Relaxed structures: NiSi3 on amorphous HfO2

The learned potential PET-MAD made the oxide and the electrode by melting and quenching. DFT then relaxed the atoms toward forces of 0.1 eV/Å.

A periodic stack of oxide and electrode (Hf42Ni23O84Si69), relaxed in r2SCAN:
218
Lattice="10.5 0 0 0 10.5 0 0 0 27.6045" pbc="T T T"
O 8.844 2.952 0.185
Hf 4.005 5.639 0.234
Hf 5.426 0.083 0.316
O 6.863 9.143 0.89
O 1.286 2.264 1.033
Hf 7.01 7.008 0.984
O 0.171 7.63 1.239
O 5.679 5.61 1.465
O 8.985 0.671 1.593
O 0.449 4.694 1.572
O 3.349 6.97 1.83
O 4.503 9.538 1.807
O 1.745 10.08 1.82
O 3.416 4.466 1.934
O 5.99 1.119 2.074
Hf 10.219 9.496 2.079
O 8.514 6.43 2.345
Hf 1.821 3.494 2.6
Hf 0.007 6.202 2.788
O 6.261 7.531 2.924
Hf 3.055 8.796 2.908
O 8.507 8.859 3.025
Hf 6.505 9.63 2.99
Hf 4.621 5.865 3.184
Hf 8.866 1.786 3.306
O 5.504 3.842 3.438
Hf 4.818 1.931 3.507
O 0.957 7.951 3.52
O 0.133 2.777 3.636
O 2.798 2.019 3.659
O 10.228 0.178 3.82
O 1.475 5.063 4.024
O 7.532 0.614 4.174
O 8.028 3.461 4.157
O 4.016 7.556 4.243
O 4.869 10.437 4.15
Hf 7.973 7.235 4.29
O 9.446 5.738 4.53
O 2.212 9.889 4.633
Hf 1.144 1.237 4.939
O 6.357 6.079 5.085
Hf 6.411 3.977 5.229
O 4.068 5.051 5.184
O 6.927 8.948 5.163
O 5.484 2.165 5.424
O 9.484 8.314 5.442
O 9.469 1.747 5.529
Hf 9.757 3.857 5.478
Hf 1.035 8.471 5.477
Hf 8.691 10.217 5.677
O 1.346 3.037 5.894
Hf 2.204 4.952 5.975
Hf 5.417 -0.001 6.083
O 2.178 6.989 6.086
Hf 4.672 7.055 6.133
O 0.42 10.326 6.403
O 4.446 8.915 6.592
O 7.998 4.191 6.66
O 0.208 5.069 6.871
O 7.204 0.384 7.042
Si 10.368 10.35 8.101
Si 3.789 0.982 8.159
Si 7.984 4.801 8.298
Si 3.681 5.921 8.401
Si 7.067 7.054 8.473
Si 10.416 5.001 8.558
Si 7.106 0.896 8.708
Si 9.056 8.463 8.689
Si 9.3 1.797 8.893
Si 1.957 10.226 9.056
Si 2.535 7.933 9.21
Ni 4.959 7.656 9.348
Si 2.151 4.356 9.379
Si 3.995 2.885 9.598
Si 0.185 7.029 9.633
Si 4.973 9.997 9.621
Si 6.394 3.573 9.671
Ni 7.062 9.056 9.799
Ni 4.794 5.177 10.281
Si 8.864 10.268 10.345
Ni 8.464 6.878 10.636
Si 9.413 2.249 11.202
Si 6.182 6.989 11.177
Ni 1.664 7.591 11.342
Si 3.849 8.283 11.321
Si 9.522 4.82 11.398
Si 2.612 5.466 11.411
Si 1.937 10.034 11.421
Si 6.579 0.029 11.598
Ni 6.895 4.782 11.644
Si 7.162 2.39 11.717
Si 9.953 8.28 11.734
Si 3.632 2.15 11.835
Ni 4.241 10.498 11.757
Ni 9.926 0.06 12.27
Si 4.723 4.738 12.638
Ni 5.602 8.641 12.772
Si 1.865 3.277 12.892
Si 8.284 6.625 12.89
Ni 1.096 5.493 13.084
Si 10.466 2.018 13.421
Ni 6.138 6.37 13.483
Si 1.287 7.984 13.52
Si 7.614 10.137 13.746
Si 9.533 4.749 13.828
Si 1.123 10.326 13.765
Si 4.405 0.792 13.859
Ni 9.432 8.588 13.94
Si 6.494 2.623 14.043
Ni 4.023 3.026 14.056
Si 4.432 7.664 14.434
Si 7.119 7.986 14.792
Si 2.225 4.533 14.939
Ni 2.388 1.222 14.997
Ni 9.169 2.874 15.034
Si 6.758 4.839 14.976
Ni 4.402 5.393 15.047
Si 10.48 6.631 15.04
Ni 2.353 6.82 15.1
Ni 5.496 9.652 15.126
Ni 7.307 1.031 15.59
Si 0.14 1.268 15.819
Si 3.35 9.881 15.799
Si 9.087 9.994 15.956
Ni 8.826 5.13 16.076
Ni 8.934 7.736 16.209
Si 0.382 3.726 16.415
Si 3.809 2.249 16.55
Si 7.549 3.07 16.696
Si 5.237 4.09 16.763
Si 2.184 8.19 16.902
Si 5.307 0.466 17.019
Si 3.639 6.249 16.994
Ni 6.805 8.5 17.24
Ni 1.648 1.924 17.314
Si 7.61 6.368 17.633
Si 0.053 8.666 17.567
Si 7.538 0.132 17.786
Si 9.7 4.879 18.197
Si 4.915 7.857 18.19
Si 3.588 9.789 18.357
Si 1.357 10.388 18.631
Si 6.026 4.789 18.836
Si 2.712 3.154 18.861
Si 2.67 5.526 18.999
Si 8.017 3.534 19.07
Si 0.579 1.936 19.33
Si 7.746 8.321 19.32
Si 8.761 1.393 19.374
Si 0.499 6.106 19.713
Si 10.129 8.357 19.829
Si 4.659 6.38 19.915
O 5.64 1.403 20.567
O 6.875 8.75 20.804
O 8.579 0.569 20.864
Hf 4.565 3.005 20.87
O 0.38 5.126 21.184
O 4.951 6.767 21.534
Hf 6.67 0.177 21.628
Hf 1.538 3.289 21.601
O 3.2 4.487 21.688
O 7.714 6.236 21.654
Hf 10.366 10.399 21.799
O 3.176 1.938 21.946
O 1.774 9.83 22.238
O 0.304 1.838 22.327
O 5.651 4.041 22.4
Hf 9.438 5.84 22.449
Hf 6.645 7.551 22.642
O 10.045 8.371 22.642
O 7.337 1.486 23.018
O 8.973 3.963 23.049
O 5.183 0.121 23.114
Hf 4.227 5.49 23.082
Hf 3.238 0.371 23.267
Hf 1.482 8.11 23.383
O 7.332 9.363 23.419
O 2.472 6.383 23.497
Hf 7.105 3.371 23.561
O 1.254 3.62 23.674
O 9.814 0.208 23.801
O 8.163 6.963 24.045
O 0.073 6.227 24.122
O 5.231 7.074 24.109
O 3.193 8.959 24.115
Hf 10.17 2.295 24.25
Hf 9.123 8.847 24.548
O 3.683 4.393 24.663
Hf 6.668 0.529 24.819
O 2.809 1.347 24.901
O 5.687 2.41 24.969
Hf 1.637 5.106 25.01
O 7.269 4.632 25.113
O 0.678 8.694 25.057
O 8.256 2.166 25.232
O 10.103 4.027 25.509
Hf 8.961 5.853 25.673
Hf 4.179 8.143 25.706
O 8.168 10.091 25.833
Hf 3.856 2.771 25.902
O 5.319 9.845 25.944
O 0.275 1.635 26.298
O 2.771 6.652 26.327
O 9.254 7.73 26.327
O 2.252 3.888 26.674
O 0.406 5.825 26.736
Hf 7.067 3.521 26.772
O 2.589 9.167 26.916
Hf 0.831 7.848 26.955
O 6.81 1.369 27.102
O 5.097 3.958 27.133
O 5.282 7.124 27.121
Hf 8.958 0.924 27.156
Hf 0.276 3.657 27.431
O 7.846 5.473 27.366
O 3.755 1.284 27.477
Hf 1.835 0.473 27.564
O 10.464 9.896 27.579

A periodic stack of oxide and electrode (Hf42Ni23O84Si69), relaxed in r2SCAN:
218
Lattice="10.5 0 0 0 10.5 0 0 0 27.3999" pbc="T T T"
Hf 5.409 3.041 0.038
O 7.114 8.636 0.045
O 9.56 7.416 0.162
Hf 7.722 0.07 0.486
O 4.4 1.278 0.519
O 7.216 2.042 0.481
O 1.192 5.466 0.72
Hf 2.569 7.291 0.779
O 3.803 8.957 0.854
O 9.659 9.776 0.881
O 3.777 3.559 1.284
Hf 5.559 8.254 1.495
O 6.801 6.54 1.631
O 4.163 6.602 1.747
O 2.248 0.392 1.78
O 6.125 3.866 1.822
Hf 0.21 1.055 1.901
O 9.729 3.014 1.864
O 6.307 10.142 1.895
Hf 10.043 8.179 2.256
Hf 3.478 1.805 2.364
Hf 0.404 4.59 2.369
O 9.453 6.061 2.443
O 1.435 7.471 2.386
O 8.55 0.805 2.474
Hf 7.711 2.748 2.474
Hf 4.443 4.856 2.678
O 1.579 2.63 2.85
O 8.233 8.364 3.143
O 2.396 5.12 3.196
O 0.391 10.018 3.244
Hf 7.626 6.34 3.499
O 5.741 8.389 3.626
O 6.522 1.714 3.782
O 8.019 4.332 3.755
Hf 7.223 10.112 3.791
O 4.046 3.2 3.97
O 3.706 0.667 4.094
O 5.623 5.651 4.163
O 10.448 7.649 4.309
O 0.431 4.677 4.497
Hf 1.635 6.577 4.537
O 2.835 8.243 4.584
Hf 1.885 10.176 4.651
Hf 2.063 3.419 4.864
O 1.176 1.543 5.219
Hf 5.206 1.78 5.344
Hf 4.674 8.726 5.313
O 8.896 2.345 5.407
O 8.607 9.848 5.382
O 5.912 10.321 5.374
O 8.283 6.415 5.462
O 3.001 5.299 5.636
Hf 8.317 4.142 5.789
O 6.313 3.735 5.911
Hf 4.94 5.276 6.048
Hf 9.511 8.08 5.985
O 0.561 9.605 6.051
Hf 9.925 0.848 6.216
O 3.573 2.708 6.366
O 5.211 7.188 6.354
O 3.358 10.063 6.379
O 0.65 6.829 6.552
Si 0.804 3.797 7.805
Si 6.381 1.409 7.909
Si 3.017 2.892 7.965
Si 1.199 6.242 8.027
Si 3.157 9.884 8.021
Si 0.923 1.342 8.378
Si 8.506 0.659 8.566
Si 8.29 4.913 8.597
Si 2.9 7.706 8.767
Si 9.034 8.843 8.808
Si 7.299 7.06 8.895
Si 4.955 6.635 9.195
Si 5.074 10.461 9.208
Si 6.58 3.311 9.287
Si 4.345 4.367 9.274
Ni 2.923 1.13 9.424
Ni 0.088 5.137 9.637
Ni 0.925 2.784 10.152
Si 0.01 7.366 10.216
Si 9.249 2.062 10.347
Si 0.77 0.396 10.632
Si 2.194 4.673 10.618
Ni 9.008 10.318 10.835
Ni 8.083 3.932 10.893
Si 8.04 8.13 10.946
Si 2.139 8.346 10.905
Si 5.809 9.101 11.053
Si 4.717 1.357 11.16
Ni 5.483 3.53 11.284
Si 4.869 6.182 11.536
Ni 2.799 10.441 11.65
Si 2.581 2.458 11.716
Si 10.151 4.146 11.725
Ni 9.135 6.262 11.776
Si 6.96 5.442 12.116
Si 7.53 0.661 12.339
Ni 4.091 8.256 12.394
Ni 3.483 4.502 12.538
Si 2.486 6.531 12.572
Si 7.318 2.974 12.795
Ni 5.397 10.389 12.835
Si 9.728 10.449 13.08
Si 1.395 0.856 13.175
Si 4.883 3.074 13.536
Si 0.264 6.287 13.559
Si 7.999 7.191 13.625
Si 0.056 3.148 13.849
Si 3.38 10.028 13.86
Si 5.963 8.451 14.141
Ni 2.284 2.793 14.16
Ni 8.709 1.635 14.32
Si 9.951 8.399 14.298
Si 6.938 4.993 14.475
Si 3.642 7.744 14.597
Si 2.792 5.116 14.669
Si 6.554 0.424 14.775
Ni 4.401 1.373 14.911
Ni 6.645 2.814 15.101
Si 2.082 0.827 15.444
Ni 0.671 4.826 15.382
Ni 8.825 5.904 15.394
Si 8.842 3.593 15.615
Ni 2.785 9.286 16.225
Si 9.647 0.884 16.312
Ni 6.491 9.171 16.278
Si 0.518 9.459 16.283
Si 3.323 2.891 16.363
Si 4.478 5.03 16.468
Ni 2.928 6.729 16.48
Ni 9.08 8.215 16.481
Si 4.788 0.036 16.726
Ni 6.673 4.875 16.688
Si 7.122 7.057 16.718
Si 0.087 6.537 16.87
Si 7.632 0.365 17.362
Si 4.668 8.211 17.395
Si 6.581 2.522 17.545
Si 1.554 3.899 17.546
Ni 9.835 4.398 17.543
Si 0.033 2.164 18.091
Si 4.419 1.939 18.299
Si 3.199 5.406 18.517
Si 1.662 7.167 18.519
Si 1.889 9.492 18.464
Si 7.827 4.269 18.603
Si 8.662 7.63 18.661
Si 4.138 10.148 19.041
Si 10.21 5.984 19.301
Si 8.406 9.818 19.302
Si 4.888 6.903 19.43
Si 0.118 0.171 19.544
Si 7.074 6.242 19.729
O 7.389 10.104 20.681
O 9.113 2.644 20.788
O 2.026 2.347 20.862
O 4.711 7.719 20.948
O 0.446 0.156 21.23
Hf 3.772 1.567 21.214
O 5.722 2.23 21.23
O 7.52 6.349 21.387
Hf 7.617 1.514 21.53
Hf 8.744 4.598 21.469
O 5.018 4.929 21.497
O 2.217 6.028 21.723
Hf 5.614 9.503 21.73
Hf 0.378 2.283 21.859
O 0.116 4.326 22.019
O 3.947 10.325 22.139
O 9.743 7.767 22.268
Hf 3.966 6.331 22.373
O 7.56 3.377 22.684
O 9.184 0.926 22.913
Hf 5.468 3.64 22.893
Hf 0.646 6.228 22.876
O 6.6 0.488 23.004
Hf 10.461 9.531 22.969
O 3.823 2.444 23.067
O 1.642 8.215 23.114
Hf 8.016 7.346 23.349
O 6.24 8.4 23.291
O 8.962 5.521 23.493
O 1.092 2.194 23.683
O 3.87 4.799 23.807
O 6.26 5.32 24.014
O 4.145 7.327 24.244
O 8.891 9.068 24.241
O 1.423 5.113 24.31
Hf 7.676 1.063 24.633
Hf 2.64 3.272 24.629
O 0.784 10.032 24.82
O 6.431 2.688 24.946
Hf 7.848 4.262 24.923
O 9.042 2.636 25.009
Hf 2.362 8.201 24.997
O 0.319 7.285 25.134
O 7.478 7.255 25.312
Hf 5.743 8.705 25.415
Hf 0.291 1.636 25.543
Hf 4.775 5.641 25.514
O 3.833 9.489 25.632
O 2.59 1.503 25.664
O 6.519 10.491 25.901
O 9.058 0.358 26.112
O 0.972 3.479 26.062
O 4.055 3.855 26.101
Hf 0.577 5.439 26.204
O 2.693 6.502 26.246
Hf 10.022 8.95 26.224
O 9.053 5.143 26.34
O 6.495 4.817 26.581
O 5.313 7.207 26.74
O 1.539 8.822 26.962
Hf 2.834 0.156 27.143
Hf 7.7 6.553 27.198
O 0.803 1.052 27.391

A periodic stack of oxide and electrode (Hf42Ni23O84Si69), relaxed in r2SCAN:
218
Lattice="10.5 0 0 0 10.5 0 0 0 27.2961" pbc="T T T"
O 6.476 0.944 0.017
Hf 2.778 10.091 0.088
O 1.143 0.785 0.361
Hf 1.228 4.517 0.39
O 7.841 3.107 0.585
Hf 6.201 9.582 0.782
O 10.023 6.039 0.985
O 7.442 5.701 1.09
O 10.424 3.173 1.229
O 4.908 2.868 1.308
O 2.125 6.175 1.276
O 4.692 6.188 1.434
O 7.671 8.175 1.472
O 4.06 0.336 1.737
O 10.076 9.461 1.707
Hf 6.697 1.922 1.79
Hf 10.448 1.129 1.922
Hf 8.811 4.378 1.917
Hf 0.928 7.814 1.877
O 2.199 9.311 1.911
O 2.599 3.822 1.985
O 7.446 0.063 2.212
O 5.282 8.606 2.373
Hf 6.375 6.803 2.493
O 1.573 1.323 2.904
Hf 3.583 2.195 2.897
Hf 3.393 5.506 2.935
O 8.444 2.512 2.992
Hf 8.671 9.269 3.181
Hf 3.645 9.396 3.345
O 2.568 7.417 3.363
O 5.603 1.574 3.497
O 7.432 5.106 3.497
O 10.039 4.878 3.551
O 10.231 7.653 3.626
O 9.843 0.383 3.875
O 4.427 3.88 3.981
O 7.647 7.719 3.983
O 5.082 6.355 4.072
O 3.51 0.67 4.413
O 2.204 2.82 4.715
O 2.229 5.358 4.723
Hf 8.889 6.255 4.693
O 1.796 9.36 4.734
Hf 1.382 0.808 4.995
Hf 8.607 1.856 4.961
Hf 6.138 4.467 4.979
O 4.972 9.188 5.138
O 7.561 10.494 5.123
Hf 0.577 4.192 5.221
Hf 1.559 7.391 5.193
Hf 5.441 0.803 5.377
O 6.81 2.643 5.428
O 10.462 2.253 5.51
O 8.935 4.231 5.761
O 0.027 6.224 5.874
O 7.038 6.157 5.949
Hf 3.41 3.729 6.102
Hf 4.984 7.378 6.052
O 3.101 7.388 6.341
O 4.47 2.168 6.398
O 4.808 5.128 6.352
Si 8.038 10.273 6.84
O 1.643 4.007 7.056
Si 8.704 4.179 7.468
Si 7.307 6.043 7.688
Si 10.33 10.299 7.67
Si 1.996 0.822 7.842
Si 8.291 8.186 7.934
Si 8.379 1.994 8.275
Si 6.354 0.765 8.375
Si 1.649 3.027 8.497
Si 10.462 8.132 8.791
Si 4.813 7.764 8.9
Ni 10.375 1.588 9.216
Si 5.743 5.173 9.231
Si 1.624 6.524 9.216
Si 10.138 4.05 9.292
Ni 8.317 10.273 9.326
Si 3.525 10.192 9.508
Ni 1.2 9.955 9.566
Si 6.497 3.003 9.679
Si 3.651 3.488 9.897
Ni 3.752 5.838 9.919
Si 6.954 8.296 9.939
Ni 4.928 1.402 10.026
Ni 1.581 4.493 10.251
Ni 2.984 8.106 10.26
Ni 8.651 3.031 10.622
Si 8.802 7.236 10.982
Ni 0.45 8.033 11.037
Si 6.296 10.252 10.956
Si 7.808 5.12 11.196
Si 0.236 0.626 11.331
Si 8.287 0.928 11.494
Si 0.363 3.053 11.5
Ni 5.614 5.174 11.543
Si 1.727 6.23 11.631
Si 2.218 9.765 11.676
Si 4.178 2.217 11.999
Ni 6.634 2.799 12.03
Si 4.118 6.878 12.017
Ni 3.307 4.323 12.124
Si 5.183 8.921 12.838
Si 9.625 8.294 12.946
Si 8.808 3.813 12.952
Ni 8.674 6.168 13.218
Si 1.533 8.178 13.274
Si 3.611 0.17 13.43
Si 6.434 6.23 13.363
Si 5.226 4.05 13.492
Si 9.805 0.497 13.703
Si 7.533 1.488 13.714
Ni 2.585 6.179 13.662
Ni 5.283 1.697 13.893
Si 0.46 2.73 13.883
Si 2.558 3.895 14.26
Ni 6.029 7.969 14.799
Ni 0.051 9.216 14.825
Si 6.157 10.273 14.791
Si 10.147 6.906 14.884
Ni 8.937 2.696 14.957
Si 2.092 10.165 15.242
Si 3.962 6.757 15.336
Ni 5.773 5.313 15.407
Si 7.815 6.499 15.526
Si 4.383 3.008 15.634
Si 1.513 5.652 15.69
Si 10.413 3.958 16.197
Si 7.587 4.132 16.221
Si 7.731 1.303 16.431
Ni 5.405 1.084 16.5
Si 3.193 8.592 16.545
Si 9.409 10.052 16.576
Si 2.916 1.277 16.792
Si 5.444 9.169 16.805
Ni 9.295 7.772 16.916
Ni 5.646 3.625 17.427
Si 4.783 5.639 17.511
Ni 2.636 6.542 17.548
Si 1.204 2.698 17.612
Si 9.2 5.495 17.558
Si 0.983 8.037 17.954
Si 7.482 8.542 18.108
Si 10.303 0.934 18.319
Si 6.503 0.142 18.535
Si 8.194 1.812 18.757
Si 7.564 4.073 18.773
Si 2.027 4.587 18.825
Si 3.187 1.002 19.135
Si 4.071 3.46 19.052
Si 5.881 7.036 19.102
Si 3.488 7.824 19.275
Si 1.289 10.031 19.399
Si 4.641 9.853 19.799
O 4.601 4.154 20.57
O 6.417 6.348 20.745
O 0.617 6.295 20.992
O 3.067 7.514 20.956
O 0.775 9.699 21.01
O 1.025 2.418 21.276
O 8.903 8.099 21.39
Hf 0.9 4.4 21.484
Hf 7.465 4.56 21.538
Hf 4.336 6.045 21.474
O 6.515 2.802 21.698
O 6.659 9.875 21.892
O 9.364 4.39 22.009
Hf 0.243 7.848 21.996
Hf 7.149 7.957 22.058
Hf 0.517 0.862 22.295
Hf 3.6 9.109 22.296
O 2.741 0.424 22.443
O 9.076 1.183 22.382
Hf 4.498 3.131 22.39
O 2.886 4.888 22.443
Hf 7.125 1.092 22.634
O 5.032 7.554 22.843
O 5.431 4.811 22.961
O 7.656 5.987 23.112
O 1.938 8.384 23.139
O 5.058 1.467 23.274
O 0.79 4.171 23.576
O 10.414 6.825 23.796
O 10.223 9.58 23.906
O 7.358 8.483 24.024
O 1.218 1.581 24.09
O 7.761 3.586 24.175
Hf 9.544 4.942 24.208
O 4.308 9.655 24.185
Hf 3.258 0.954 24.329
O 3.547 3.141 24.369
O 7.382 0.744 24.621
Hf 2.321 4.843 24.634
Hf 6.505 5.114 24.696
Hf 1.108 8.166 25.035
Hf 5.579 8.37 24.958
O 2.784 6.828 25.051
Hf 8.686 9.654 25.13
O 1.964 10.078 25.456
O 9.653 3.159 25.638
O 8.201 5.791 25.688
O 5.345 6.517 25.68
Hf 0.472 1.677 25.896
Hf 7.775 2.323 25.924
O 5.925 3.517 25.902
O 0.709 5.347 25.879
O 9.797 8.254 26.195
O 3.828 1.107 26.345
O 9.206 0.725 26.396
O 7.099 8.741 26.428
O 1.902 3.007 26.458
O 3.325 4.868 26.62
Hf 4.196 3.02 26.743
O 4.521 8.788 26.91
Hf 3.575 6.835 27.03
O 1.878 8.129 27.089
Hf 8.535 7.019 27.212

A periodic stack of oxide and electrode (Hf42Ni23O84Si69), relaxed in r2SCAN:
218
Lattice="10.5 0 0 0 10.5 0 0 0 27.3589" pbc="T T T"
O 9.079 8.32 0.011
O 5.074 0.639 0.178
Hf 3.304 7.329 0.269
Hf 3.26 2.213 0.368
Hf 7.303 7.302 0.58
O 1.362 1.451 0.76
O 8.941 2.822 1.046
O 4.192 5.638 0.986
O 7.541 10.491 0.964
O 3.029 9.253 1.106
O 9.089 6.2 1.187
Hf 6.852 1.933 1.289
O 1.494 6.637 1.318
O 5.301 7.866 1.259
O 5.005 3.023 1.429
O 6.718 5.374 1.411
Hf 5.003 9.855 1.723
O 0.602 9.604 1.783
O 2.515 3.694 1.972
Hf 9.111 9.609 2.145
O 3.477 1.075 2.207
Hf 8.605 4.537 2.175
O 7.574 8.215 2.434
O 6.014 0.697 2.902
O 7.321 3.071 2.884
Hf 1.789 5.387 2.853
Hf 5.367 5.824 2.897
Hf 2.078 10.277 3
O 10.438 4.324 3.082
Hf 3.698 2.783 3.424
O 3.462 6.46 3.355
O 9.053 0.445 3.504
O 4.155 9.521 3.561
O 7.606 5.525 3.778
O 9.628 8.319 3.827
O 1.423 1.436 3.898
O 5.157 4.157 4.011
O 5.664 7.252 4.34
Hf 7.714 7.585 4.396
Hf 0.369 2.998 4.543
O 1.923 8.895 4.514
O 2.313 4.005 4.552
O 1.136 6.331 4.626
Hf 5.444 0.201 4.823
O 4.108 1.611 4.928
O 8.981 2.569 4.93
Hf 7.006 3.448 4.871
Hf 3.736 7.883 4.866
O 7.23 9.506 5.039
Hf 8.581 0.534 5.438
Hf 0.277 7.98 5.399
O 6.756 1.566 5.602
O 8.934 7.068 5.936
O 10.422 10.074 6.012
O 0.205 4.228 6.175
O 4.449 9.394 6.184
O 7.562 4.559 6.345
Hf 2.067 5.242 6.303
O 3.255 6.779 6.362
Hf 9.188 5.348 7.033
O 0.617 6.649 7.223
Si 0.6 0.472 7.32
Si 3.929 3.596 7.489
Si 4.064 10.065 7.709
Si 2.793 1.513 7.874
Si 9.205 1.76 8.09
Si 7.954 9.186 8.141
Si 1.866 9.599 8.744
Si 5.825 3.456 8.868
Si 0.815 6.207 8.888
Si 9.924 3.896 9.191
Si 5.944 9.909 9.17
Si 2.904 5.044 9.27
Si 7.628 7.18 9.28
Si 7.66 4.918 9.413
Si 6.976 1.475 9.536
Ni 3.605 2.916 9.722
Ni 3.794 9.151 9.868
Si 9.617 9.032 9.965
Si 10.268 0.83 10.087
Ni 2.053 1.042 10.088
Ni 1.385 7.941 10.203
Si 1.448 3.279 10.404
Ni 9.678 6.733 10.461
Si 3.56 6.973 10.533
Ni 5.924 8.118 10.705
Si 5.33 2.929 11.163
Ni 8.893 4.204 11.224
Si 8.534 1.952 11.299
Ni 7.427 6.277 11.494
Si 1.535 9.857 11.491
Si 3.666 1.312 11.657
Si 8.033 8.565 11.674
Si 4.806 9.523 12.048
Ni 6.088 0.948 12.054
Si 5.226 6.513 12.226
Si 0.817 7.276 12.244
Si 6.862 4.229 12.273
Si 0.407 3.817 12.44
Si 9.496 5.854 12.692
Ni 3.029 6.789 13.179
Si 10.433 9.411 13.188
Si 8.07 1.009 13.411
Si 2.861 9.174 13.367
Si 4.819 4.029 13.522
Si 2.372 4.634 13.609
Ni 3.249 2.382 13.724
Si 7.438 7.079 13.69
Si 0.984 2.19 14.038
Ni 8.287 9.168 13.982
Si 6.208 10.022 14.019
Si 5.569 1.847 14.231
Ni 6.944 3.68 14.479
Si 1.35 7.576 14.628
Ni 9.985 0.578 14.656
Si 4.862 6.939 14.674
Si 3.221 0.429 14.898
Si 8.765 5.063 14.854
Si 8.506 2.345 15.384
Ni 2.412 5.844 15.649
Ni 6.87 6.008 15.561
Si 10.014 8.724 15.597
Si 5.062 4.794 15.776
Si 2.187 3.532 15.909
Ni 5.246 0.428 16
Si 7.683 8.1 16.091
Si 4.616 8.776 16.132
Ni 0.124 2.56 16.239
Si 0.215 5.009 16.203
Si 1.629 0.854 16.563
Si 2.474 8.157 16.841
Si 9.57 0.534 16.934
Si 7.216 0.981 17.046
Si 4.144 2.102 17.031
Ni 8.866 6.203 17.023
Ni 3.772 4.263 17.445
Ni 0.696 9.492 17.399
Ni 6.353 9.266 17.597
Si 6.78 5.29 17.767
Si 2.651 6.197 18.036
Ni 2.153 2.491 18.16
Si 4.607 0 18.409
Si 7.16 2.928 18.387
Si 9.491 2.387 18.527
Si 0.331 5.82 18.536
Si 7.896 7.705 18.502
Si 2.217 0.198 18.835
Si 10.164 8.109 18.759
Si 4.804 5.808 19.147
Si 0.6 3.717 19.499
Si 5.481 1.846 19.62
Si 3.702 3.433 19.614
Si 5.917 8.213 19.631
O 9.443 1.256 19.859
O 0.065 8.537 20.397
Hf 0.214 10.477 20.79
O 6.102 1.471 21.184
O 6.119 8.9 21.215
Hf 8.124 2.172 21.283
O 3.325 3.762 21.324
O 7.531 4.013 21.308
O 1.621 5.616 21.538
O 3.466 7.866 21.465
Hf 10.471 6.797 21.561
O 8.378 7.275 21.597
Hf 3.704 5.993 21.813
O 3.436 0.502 21.85
O 8.934 10.311 21.908
Hf 1.162 3.72 22.213
Hf 4.446 2.223 22.334
O 10.029 2.476 22.289
Hf 4.348 9.341 22.365
Hf 7.5 5.575 22.497
O 0.906 0.34 22.629
O 9.66 5.263 22.648
O 5.516 6.149 22.822
Hf 7.7 8.811 22.765
O 0.618 7.848 23.002
O 7.789 1.669 23.236
O 2.632 2.621 23.454
O 5.466 3.222 23.635
Hf 9.713 0.938 23.724
O 2.941 6.027 23.717
O 5.786 8.959 23.835
O 2.889 9.12 23.89
Hf 2.407 0.618 24.039
O 4.543 0.73 24.002
O 7.631 7.176 23.983
O 0.988 4.293 24.167
O 7.712 4.497 24.247
O 8.777 9.73 24.401
Hf 1.78 7.46 24.56
Hf 9.672 4.816 24.747
Hf 6.963 2.644 24.795
Hf 5.802 7.023 24.922
O 0.718 0.66 25.18
O 9.309 2.535 25.198
Hf 2.859 4.372 25.21
O 10.312 6.672 25.175
O 4.673 5.43 25.495
O 6.784 0.704 25.582
Hf 4.998 10.139 25.666
O 4.195 8.099 25.938
O 3.015 0.396 26.129
O 4.236 3.173 26.234
O 2.181 6.023 26.231
Hf 8.198 9.932 26.328
O 6.842 6.074 26.404
O 6.606 8.658 26.377
O 1.798 3.204 26.508
O 1.377 8.302 26.478
O 10.107 4.636 26.747
O 6.865 3.076 26.846
Hf 10.377 2.526 27.003
Hf 1.248 10.203 27.133
O 9.778 0.412 27.16
Hf 5.506 4.574 27.161
Hf 0.068 6.635 27.189
